Relaxed structures from a DFT study of the aqueous cleavage of the Si-O bond of Si(OH)3-OPO(OH)2 (a cluster model of phosphosilicate glass) by water; 3 further explicit waters

They can include metastable forms and fragments. Learned potentials proposed many of the starting structures.

The reactants' complex (13 H, 11 O, 1 P and 1 Si atoms, singlet), relaxed in B3LYP-D4 in a continuum of water:
26
pbc="F F F"
O 2.399 -0.629 1.909
P 1.598 -0.649 0.666
O 2.439 -0.259 -0.593
O 0.956 -2.067 0.442
O 0.41 0.382 0.668
Si -1.185 0.653 1.034
O -1.585 2.096 0.367
O -1.377 0.703 2.635
O -2.094 -0.48 0.319
O 0.863 0.075 -2.636
O -0.612 2.297 -2.29
O -0.709 -1.88 -1.58
O 0.636 -0.312 4.057
H 1.887 -0.106 -1.436
H 0.336 -2.138 -0.351
H -1.344 2.909 0.837
H -0.665 0.302 3.216
H -1.72 -1.003 -0.432
H 0.329 0.914 -2.548
H 1.255 0.089 -3.523
H -1.003 2.287 -1.39
H -1.371 2.336 -2.892
H -1.014 -2.611 -2.14
H -0.208 -1.252 -2.158
H 0.441 -1.185 4.433
H 1.34 -0.473 3.386

The products' complex (13 H, 11 O, 1 P and 1 Si atoms, singlet), relaxed in B3LYP-D4 in a continuum of water:
26
pbc="F F F"
O 0.297 0.562 2.637
P -0.448 -0.706 2.087
O -1.168 -1.299 3.362
O -1.481 -0.403 1.055
O 0.625 -1.741 1.644
Si -0.237 1.372 -1.816
O 1.191 0.707 -1.352
O 0.098 2.719 -2.68
O -1.134 1.789 -0.515
O -1.713 -1.844 -1.262
O -0.993 0.301 -2.789
O 2.153 1.559 1.062
O 1.02 -2.021 -0.823
H -0.59 -1.529 4.111
H -1.333 1.053 0.117
H 1.598 1.043 -0.515
H -0.632 3.239 -3.047
H 0.798 -1.865 0.614
H -1.783 -1.427 -0.37
H -2.494 -2.408 -1.37
H 1.013 0.95 2.043
H -1.338 -0.517 -2.351
H 3.041 1.23 1.28
H 2.215 2.527 1.126
H 1.191 -1.094 -1.112
H 0.105 -2.198 -1.137

An intermediate (13 H, 11 O, 1 P and 1 Si atoms, singlet), relaxed in B3LYP-D4 in a continuum of water:
26
pbc="F F F"
O -2.847 -2.94 1.577
P -1.944 -2.127 0.736
O -2.686 -1.732 -0.601
O -0.64 -2.935 0.321
O -1.436 -0.82 1.401
Si -0.067 0.271 1.419
O -0.845 1.35 0.415
O -0.078 0.481 3.055
O 0.922 -0.878 0.724
O 1.291 0.129 -2.587
O -1.431 0.162 -1.955
O 2.549 1.778 -0.838
O 1.415 1.52 1.438
H -2.219 -1.056 -1.183
H 0.16 -2.34 0.35
H -0.424 2.214 0.29
H -0.735 -0.055 3.524
H 1.847 -0.669 0.532
H 0.321 0.089 -2.417
H 1.605 -0.778 -2.453
H -1.306 0.749 -1.169
H -1.996 0.651 -2.573
H 2.077 1.191 -1.49
H 2.485 2.676 -1.2
H 2.077 1.407 2.14
H 1.907 1.663 0.545

An intermediate (13 H, 11 O, 1 P and 1 Si atoms, singlet), relaxed in B3LYP-D4 in a continuum of water:
26
pbc="F F F"
O -1.08 2.082 -1.482
P 0.182 1.4 -0.914
O 1.246 2.524 -0.943
O 0.626 0.237 -1.879
O -0.023 0.816 0.469
Si 0.413 -0.769 1.458
O 1.854 0.01 1.818
O 0.856 -2.157 2.359
O 0.292 -1.567 -0.043
O 3.166 2.031 0.623
O -0.999 -0.507 2.296
O -3.034 0.608 -2.013
O -2.348 -1.776 -1
H 2.08 2.356 -0.34
H 0.582 -0.635 -1.383
H 2.414 -0.508 2.416
H 0.134 -2.768 2.56
H 0.62 -2.479 -0.023
H 2.756 1.261 1.102
H 3.941 1.672 0.163
H -1.521 0.245 1.983
H -2.89 -2.014 -0.232
H -3.13 0.495 -2.972
H -1.899 1.461 -1.716
H -1.429 -1.72 -0.654
H -2.808 -0.297 -1.654
